Relaxed structures from a DFT study of these cases:
- an As dangling bond (backed by one Al, one Ga and one In) with S in place of the As near the interface of Al2O3 on As-terminated In0.5Ga0.5As(001)
- an As dangling bond (backed by one Al, one Ga and one In) near the interface of Al2O3 on As-terminated In0.5Ga0.5As(001)

They can include metastable forms and reference structures, such as a clean host or a free molecule. Learned potentials proposed many of the starting structures, and made any amorphous part.

A periodic cell (Al58As55Ga24H3In24O81S), relaxed in r2SCAN:
246
Lattice="11.849 0 0 0 11.7451 0 -0.5169 -0.4714 31.2563" pbc="T T T"
S 3.962 4.587 0.086
As 0.889 0.705 0.215
As 7.904 2.086 0.256
As 8.132 7.75 0.251
As 10.676 4.854 0.392
As 0.692 6.533 0.468
As 9.615 9.712 0.627
As 3.486 9.381 0.65
In -0.022 2.76 1.539
In 5.814 8.71 1.534
Ga 2.65 11.498 1.587
Ga 8.517 0.01 1.743
In 5.671 3.078 1.653
Ga 2.673 5.688 1.755
Ga 9.034 5.969 1.846
In 11.713 8.634 1.876
As 4.111 1.356 2.969
As 10.091 1.398 3.084
As 7.404 4.463 3.089
As 4.207 7.151 3.105
As 1.467 4.132 3.235
As 7.257 10.175 3.197
As 1.415 10.151 3.295
As 10.161 7.306 3.507
Ga 8.694 2.835 4.547
In 5.663 -0.05 4.601
Ga 2.827 8.618 4.621
Ga 2.856 2.742 4.653
In 11.759 5.646 4.731
In 5.723 5.736 4.681
In 11.594 11.633 4.655
Ga 8.663 8.764 4.758
As 1.431 1.31 6.106
As 7.329 1.375 6.06
As 4.181 4.211 6.149
As 10.041 4.242 6.117
As 1.475 7.188 6.142
As 4.138 10.154 6.093
As 7.295 7.242 6.152
As 10.05 10.193 6.192
Ga 8.676 -0.076 7.588
In 5.773 2.778 7.637
In 11.68 2.788 7.578
Ga 2.808 5.708 7.588
Ga 8.688 5.757 7.577
In 5.724 8.723 7.628
In 11.682 8.661 7.595
Ga 2.77 11.584 7.591
As 4.149 1.3 9.078
As 10.068 1.341 9.054
As 1.417 4.275 9.052
As 7.342 4.299 9.08
As 4.142 7.186 9.053
As 10.055 7.207 9.064
As 1.42 10.132 9.08
As 7.341 10.194 9.075
In 11.66 -0.131 10.534
Ga 2.783 2.802 10.511
Ga 8.729 2.826 10.509
In 11.631 5.707 10.534
Ga 2.775 8.622 10.529
Ga 8.7 8.711 10.539
In 5.758 -0.127 10.598
In 5.711 5.742 10.564
As 1.39 1.385 11.979
As 7.372 1.413 12.01
As 4.129 4.24 12.04
As 10.08 4.211 12.038
As 1.37 7.173 11.993
As 7.314 7.231 11.996
As 4.183 10.052 11.982
As 10.083 10.165 12.03
Ga 2.794 -0.155 13.295
Ga 8.662 5.713 13.397
Ga 8.764 -0.019 13.471
Ga 2.678 5.671 13.47
In -0.184 8.655 13.502
In -0.164 2.791 13.595
In 5.796 2.844 13.551
In 5.756 8.643 13.588
As 4.14 1.247 14.785
As 1.431 10.253 14.811
As 4.012 7.114 14.923
As 9.973 7.139 14.869
As 7.418 10.273 14.884
As 10.128 1.34 15.139
As 1.391 4.249 15.133
As 7.321 4.422 15.052
Ga 8.785 8.78 16.31
Ga 2.854 8.858 16.265
In 5.628 -0.204 16.366
Ga 2.785 2.524 16.409
Ga 8.698 2.927 16.465
In 11.526 5.781 16.484
In -0.087 -0.233 16.614
In 5.519 5.723 16.575
As 0.758 7.973 17.497
As 6.588 7.972 17.515
H 8.424 0.327 17.742
As 2.119 0.586 17.789
As 7.317 1.365 17.77
As 4.556 3.523 17.756
As 10.643 9.462 17.923
As 4.67 9.599 17.861
As 9.988 4.507 18.251
H 1.087 7.687 18.949
Al 3.006 3.954 19.447
O 9.608 -0.243 19.753
O 1.403 4.668 19.764
O 6.877 5.896 19.833
Al -0.168 3.75 19.873
Al 6.917 7.844 19.913
O -0.004 1.962 19.977
Al 8.633 5.709 19.982
Al 1.573 1.057 20.09
Al 7.459 1.748 20.2
O 6.939 9.616 20.197
O 4.518 0.353 20.332
O 8.774 7.485 20.407
Al 10.4 1.053 20.51
O 9.129 2.336 20.531
Al 8.333 10.669 20.526
O 2.745 2.498 20.649
O 3.818 5.165 20.57
Al 5.627 10.823 20.637
O 6.09 2.796 20.722
Al 4.491 1.964 20.782
Al 5.473 5.747 20.884
O 7.127 0.169 20.96
Al 2.127 5.844 21.053
O 5.452 7.515 21.095
O 1.147 -0.12 21.295
O 2.632 7.52 21.428
O 11.143 3.868 21.601
O 8.736 4.958 21.614
O 0.382 6.393 21.615
Al 9.847 8.243 21.669
O -0.305 8.892 21.865
O 9.131 9.87 21.89
Al 9.334 3.324 22.027
Al 4.145 8.314 22.027
O 4.734 10.033 22.028
O 10.499 0.745 22.291
O 6.235 5.131 22.416
Al 1.079 7.848 22.418
Al 0.658 10.402 22.385
O 4.407 2.658 22.517
Al 6.176 3.331 22.476
O 1.984 4.767 22.515
Al 0.182 4.991 22.644
O 7.792 2.552 22.657
Al 2.714 3.21 22.778
Al 7.919 5.898 22.932
O 9.284 7.16 22.996
O 1.929 9.39 23.061
Al 9.739 10.852 23.228
O 1.241 2.422 23.328
Al 11.411 1.846 23.354
Al 4.794 10.971 23.592
O 10.098 3.001 23.687
O 4.107 7.71 23.733
O 5.891 0.743 23.761
O 11.414 10.737 23.832
O 8.472 0.019 24.02
Al 7.474 1.477 24.025
O 3.535 0.509 24.128
O 1.243 7.276 24.116
O 7.091 7.06 24.24
O 6.115 3.148 24.328
O -0.4 5.161 24.334
O 8.309 4.851 24.397
O 6.135 9.999 24.38
Al 4.634 1.936 24.45
O 9.06 9.434 24.541
O 3.226 3.301 24.64
Al 8.812 7.712 24.632
Al 2.585 8.554 24.586
Al 5.395 7.175 24.803
Al 9.955 4.296 24.915
O 3.768 9.959 24.864
O -0.04 1.404 25.039
Al 7.716 10.442 24.97
Al 6.681 4.619 25.13
Al 1.522 2.392 25.229
O 5.121 5.471 25.293
Al -0.129 -0.29 25.416
Al 0.838 6.044 25.352
Al 3.02 -0.305 25.682
O 7.898 1.657 25.819
Al 3.616 4.599 25.858
O 1.357 10.729 25.947
O 2.502 5.896 25.976
O 9.583 6.946 25.957
Al 5.32 9.838 26.004
O 2.457 1.297 26.289
O 4.934 1.971 26.276
O 0.996 3.704 26.252
O 5.327 8.079 26.336
O 2.244 8.424 26.347
O 10.313 0.021 26.492
O 9.859 3.447 26.459
Al 9.53 1.655 26.611
O 7.108 10.255 26.606
Al 6.554 2.316 26.773
O 6.812 4.079 26.778
O 0.31 6.675 26.937
O 4.418 11.106 26.887
Al 10.598 7.525 27.242
O 11.148 9.225 27.267
Al 1.142 9.54 27.358
O 3.507 3.844 27.508
Al 2.164 6.964 27.511
Al 3.489 2.023 27.558
Al 1.125 3.652 27.999
Al 10.618 10.796 27.997
Al 5.211 7.603 28.073
Al 9.697 3.698 28.314
O 3.845 6.508 28.312
Al 7.684 10.011 28.271
O 9.38 1.921 28.383
O 6.898 2.011 28.438
Al 6.749 4.823 28.38
O 6.594 6.561 28.439
O 8.392 8.454 28.372
O 0.459 11.103 28.38
O 1.837 2.103 28.614
O 11.36 4.098 28.677
O 1.699 5.279 28.742
O 1.771 8.427 28.683
O 9.046 11.104 28.732
Al 4.747 11.203 28.655
O 8.461 4.892 28.777
O 10.332 6.745 28.833
O 4.704 9.15 28.792
O 4.448 1.32 28.912
O 6.543 11.165 29.027
Al 3.627 4.875 29.079
Al 8.438 6.847 29.095
Al 8.003 0.8 29.221
O 2.965 11.023 29.18
O 5.416 4.083 29.264
Al -0.083 5.729 29.334
Al 1.538 0.442 29.354
Al 3.059 9.265 29.596
Al 5.666 2.334 29.702
H 9.53 9.433 30.455

A periodic cell (Al58As55Ga24H3In24O81S), relaxed in HSE06:
246
Lattice="11.849 0 0 0 11.7451 0 -0.5169 -0.4714 31.2563" pbc="T T T"
S 3.981 4.593 0.08
As 0.89 0.712 0.211
As 7.915 2.098 0.25
As 8.136 7.764 0.258
As 10.683 4.852 0.376
As 0.684 6.531 0.45
As 3.479 9.369 0.648
As 9.615 9.711 0.63
In -0.014 2.768 1.533
In 5.816 8.724 1.524
In 5.673 3.076 1.642
Ga 2.657 11.503 1.575
Ga 8.524 0.016 1.737
Ga 2.679 5.701 1.733
Ga 9.038 5.966 1.833
In 11.718 8.633 1.859
As 4.117 1.362 2.961
As 10.1 1.406 3.074
As 7.4 4.462 3.075
As 4.215 7.162 3.09
As 1.468 4.148 3.22
As 7.255 10.184 3.185
As 1.413 10.155 3.277
As 10.169 7.309 3.491
Ga 8.698 2.841 4.539
In 5.666 -0.044 4.594
Ga 2.855 2.752 4.642
Ga 2.828 8.625 4.608
In 11.598 11.636 4.641
In 5.726 5.742 4.665
In 11.762 5.655 4.72
Ga 8.666 8.769 4.744
As 1.427 1.317 6.094
As 7.328 1.383 6.052
As 4.187 4.222 6.136
As 10.048 4.251 6.107
As 1.473 7.197 6.132
As 7.293 7.247 6.138
As 4.142 10.162 6.083
As 10.057 10.199 6.179
Ga 8.679 -0.07 7.579
In 5.774 2.789 7.625
In 11.681 2.796 7.569
Ga 2.809 5.717 7.579
Ga 8.692 5.766 7.569
In 5.726 8.729 7.615
In 11.684 8.67 7.585
Ga 2.772 11.594 7.583
As 10.074 1.35 9.046
As 1.413 4.283 9.044
As 4.148 7.197 9.045
As 4.155 1.312 9.07
As 7.339 4.308 9.071
As 10.061 7.218 9.057
As 1.416 10.142 9.073
As 7.338 10.2 9.065
In 11.662 -0.121 10.528
Ga 2.785 2.814 10.506
Ga 8.729 2.834 10.503
In 11.634 5.719 10.526
Ga 2.776 8.634 10.523
Ga 8.702 8.721 10.533
In 5.76 -0.117 10.586
In 5.713 5.752 10.555
As 1.386 1.396 11.974
As 7.368 1.42 12.005
As 10.085 4.224 12.031
As 4.135 4.253 12.036
As 1.368 7.183 11.988
As 7.309 7.241 11.99
As 4.189 10.066 11.975
As 10.087 10.175 12.026
Ga 2.798 -0.14 13.289
Ga 8.66 5.722 13.391
Ga 8.763 -0.01 13.468
In 5.796 2.853 13.545
Ga 2.68 5.684 13.469
In -0.183 8.666 13.497
In -0.165 2.804 13.587
In 5.755 8.655 13.58
As 4.141 1.263 14.787
As 1.432 10.262 14.804
As 4.018 7.132 14.922
As 9.976 7.15 14.863
As 7.407 10.283 14.882
As 7.316 4.431 15.048
As 10.131 1.354 15.134
As 1.383 4.264 15.129
Ga 8.784 8.792 16.3
Ga 2.854 8.874 16.266
In 5.625 -0.188 16.363
Ga 2.779 2.544 16.408
Ga 8.7 2.942 16.465
In 11.523 5.798 16.481
In -0.078 -0.216 16.596
In 5.515 5.734 16.569
As 0.744 7.996 17.48
As 6.58 7.984 17.511
H 8.428 0.338 17.736
As 2.128 0.589 17.782
As 7.318 1.373 17.765
As 4.564 3.531 17.752
As 10.646 9.487 17.899
As 4.682 9.612 17.855
As 9.996 4.514 18.251
H 1.068 7.707 18.931
Al 3.011 3.95 19.454
O 9.596 -0.233 19.753
O 1.411 4.662 19.77
O 6.88 5.905 19.837
Al -0.163 3.746 19.879
Al 6.914 7.846 19.912
O -0.006 1.958 19.977
Al 8.635 5.716 19.985
Al 1.567 1.047 20.088
Al 7.46 1.744 20.198
O 6.937 9.616 20.203
O 4.512 0.345 20.336
O 8.776 7.49 20.406
Al 10.396 1.055 20.513
O 9.127 2.339 20.531
Al 8.327 10.674 20.525
O 3.823 5.163 20.573
Al 5.622 10.819 20.637
O 2.751 2.493 20.658
O 6.088 2.786 20.723
Al 4.494 1.953 20.788
Al 5.476 5.749 20.885
O 7.118 0.167 20.952
Al 2.133 5.837 21.06
O 5.45 7.514 21.097
O 1.128 -0.132 21.287
O 2.632 7.516 21.43
O 11.149 3.863 21.605
O 8.742 4.959 21.613
O 0.393 6.38 21.621
Al 9.832 8.249 21.674
O -0.315 8.877 21.87
O 9.132 9.881 21.887
Al 9.335 3.323 22.026
Al 4.142 8.313 22.029
O 4.732 10.031 22.03
O 10.497 0.748 22.291
O 6.24 5.124 22.412
Al 1.078 7.84 22.417
Al 0.641 10.392 22.38
O 4.413 2.65 22.518
Al 6.178 3.325 22.474
O 1.994 4.761 22.516
Al 0.195 4.979 22.649
O 7.793 2.55 22.657
Al 2.719 3.202 22.765
Al 7.919 5.888 22.932
O 9.255 7.168 22.993
O 1.915 9.386 23.056
Al 9.729 10.854 23.234
Al 11.416 1.849 23.343
O 1.244 2.427 23.318
Al 4.79 10.97 23.595
O 10.102 3.001 23.682
O 4.101 7.715 23.734
O 5.891 0.742 23.772
O 11.403 10.736 23.831
O 8.464 0.021 24.026
Al 7.47 1.483 24.03
O 3.539 0.507 24.128
O 1.242 7.271 24.114
O 6.12 3.149 24.327
O -0.397 5.158 24.337
O 7.078 7.032 24.259
O 8.315 4.848 24.395
O 6.122 9.996 24.383
Al 4.635 1.936 24.452
O 9.035 9.434 24.53
O 3.226 3.297 24.632
Al 8.794 7.712 24.632
Al 2.575 8.555 24.58
Al 5.38 7.169 24.807
Al 9.959 4.288 24.909
O 3.758 9.959 24.863
O -0.024 1.403 25.02
Al 7.699 10.446 24.965
Al 6.676 4.634 25.117
Al 1.531 2.391 25.217
O 5.103 5.465 25.285
Al -0.126 -0.282 25.41
Al 0.835 6.051 25.355
Al 3.019 -0.303 25.68
O 7.896 1.664 25.82
Al 3.599 4.594 25.853
O 1.355 10.734 25.946
O 2.497 5.9 25.979
O 9.583 6.971 25.953
Al 5.31 9.835 26.004
O 1.012 3.702 26.243
O 2.46 1.298 26.282
O 4.932 1.983 26.274
O 5.317 8.077 26.336
O 2.225 8.425 26.336
O 10.326 0.044 26.493
O 9.86 3.448 26.456
Al 9.521 1.665 26.617
O 7.098 10.251 26.6
Al 6.551 2.337 26.762
O 6.809 4.098 26.766
O 0.305 6.677 26.944
O 4.414 11.107 26.881
Al 10.594 7.538 27.239
O 11.144 9.236 27.267
Al 1.136 9.543 27.353
O 3.498 3.846 27.505
Al 2.165 6.971 27.507
Al 3.487 2.026 27.552
Al 1.137 3.657 27.989
Al 10.622 10.81 27.991
Al 5.207 7.607 28.074
Al 9.697 3.708 28.315
O 3.842 6.514 28.313
Al 7.681 10.021 28.263
O 9.374 1.934 28.384
O 6.895 2.025 28.426
Al 6.748 4.833 28.371
O 6.589 6.569 28.444
O 8.382 8.466 28.38
O 0.462 11.103 28.38
O 1.839 2.103 28.607
Al 4.748 11.211 28.646
O 11.366 4.106 28.658
O 1.702 5.281 28.737
O 1.78 8.438 28.672
O 9.043 11.117 28.713
O 8.458 4.902 28.768
O 10.325 6.753 28.824
O 4.708 9.156 28.789
O 4.45 1.325 28.903
O 6.543 11.177 29.017
Al 3.626 4.879 29.071
Al 8.433 6.859 29.094
Al 7.995 0.81 29.209
O 2.974 11.031 29.183
O 5.415 4.09 29.251
Al -0.083 5.738 29.307
Al 1.543 0.444 29.35
Al 3.063 9.272 29.592
Al 5.664 2.343 29.687
H 9.509 9.446 30.455
